Relaxed structures: Fm-3m Au(100) on Cmcm Sr3Sn2O7(100)

4 cells of Au(100) on 1 of Sr3Sn2O7(100), with [01-1] along [001]; the film is strained by −0.4% and −1.8% in the plane and +1.7% along its normal. The learned potential PET-MAD placed the film on the substrate, for up to three pairs of terminations. DFT then relaxed up to 6 Å on each side of the interface, with the rest of the substrate held and the rest of the film rigid, and the same atoms of each slab alone.

The interface (Au24O28Sn8Sr12), relaxed in r2SCAN+rVV10:
72
Lattice="5.7091 0 0 0 5.7909 0 0 0 44.8" pbc="T T F"
O 1.438 1.78 6.674
O 4.27 4.007 6.674
Sr 4.271 1.554 6.894
Sr 1.43 4.234 6.896
O 5.701 0.005 8.418
O 2.845 5.782 8.432
Sn 1.426 1.437 8.672
Sn 4.282 4.35 8.673
O 0.005 2.9 8.982
O 2.86 2.887 8.99
O 1.421 1.052 10.692
Sr 4.281 1.466 10.703
Sr 1.431 4.325 10.701
O 4.282 4.738 10.692
O 0 2.896 12.413
O 2.854 2.896 12.413
Sn 1.427 1.442 12.708
Sn 4.282 4.349 12.708
O 0 0 12.951
O 2.854 0 12.951
Sr 4.282 1.51 14.523
Sr 1.427 4.281 14.523
O 1.427 1.758 14.735
O 4.282 4.033 14.735
O 4.282 1.137 16.907
O 1.427 4.654 16.907
Sr 1.427 1.386 17.118
Sr 4.282 4.405 17.118
O 0 2.896 18.691
O 2.854 2.896 18.691
Sn 4.282 1.453 18.933
Sn 1.427 4.338 18.933
O 0 0 19.229
O 2.854 0 19.229
Sr 1.482 1.44 20.943
Sr 4.336 4.352 20.943
O 4.223 1.822 20.953
O 1.368 3.97 20.953
O 0.154 0.192 22.706
O 3.009 5.602 22.705
Sn 4.239 1.461 22.973
Sn 1.384 4.333 22.973
O 2.607 2.685 23.181
O 5.462 3.109 23.181
Sr 1.25 1.363 24.809
Sr 4.104 4.43 24.809
O 4.336 1.139 24.989
O 1.482 4.656 24.99
Au 4.289 1.464 27.458
Au 1.435 4.373 27.46
Au 1.445 1.498 27.809
Au 4.301 4.342 27.81
Au 0.015 0.026 29.723
Au 2.869 0.023 29.723
Au 0.015 2.919 29.743
Au 2.87 2.921 29.743
Au 1.44 1.471 31.817
Au 4.294 1.47 31.791
Au 1.44 4.371 31.791
Au 4.295 4.371 31.816
Au 0.011 0.024 33.872
Au 2.865 0.024 33.872
Au 0.011 2.92 33.872
Au 2.865 2.92 33.872
Au 1.434 1.462 35.978
Au 4.289 1.462 35.978
Au 1.434 4.358 35.978
Au 4.289 4.358 35.978
Au 0.009 0.016 38.062
Au 2.863 0.016 38.062
Au 0.009 2.911 38.062
Au 2.863 2.911 38.062

The strained slab of Fm-3m Au(100) alone (Au24), relaxed in r2SCAN+rVV10:
24
Lattice="5.7091 0 0 0 5.7909 0 0 0 24" pbc="T T F"
Au 1.423 1.48 6.872
Au 4.277 1.479 6.872
Au 1.423 4.375 6.872
Au 4.277 4.374 6.872
Au 2.849 0.032 8.915
Au 5.703 0.032 8.914
Au 2.849 2.927 8.915
Au 5.703 2.927 8.915
Au 1.42 1.48 10.987
Au 4.274 1.48 10.987
Au 1.42 4.376 10.988
Au 4.274 4.376 10.987
Au 2.846 0.032 13.048
Au 5.7 0.032 13.048
Au 2.846 2.927 13.048
Au 5.7 2.927 13.048
Au 1.415 1.47 15.154
Au 4.269 1.47 15.154
Au 1.415 4.365 15.154
Au 4.269 4.365 15.154
Au 2.844 0.023 17.238
Au 5.698 0.023 17.238
Au 2.844 2.919 17.238
Au 5.698 2.919 17.238
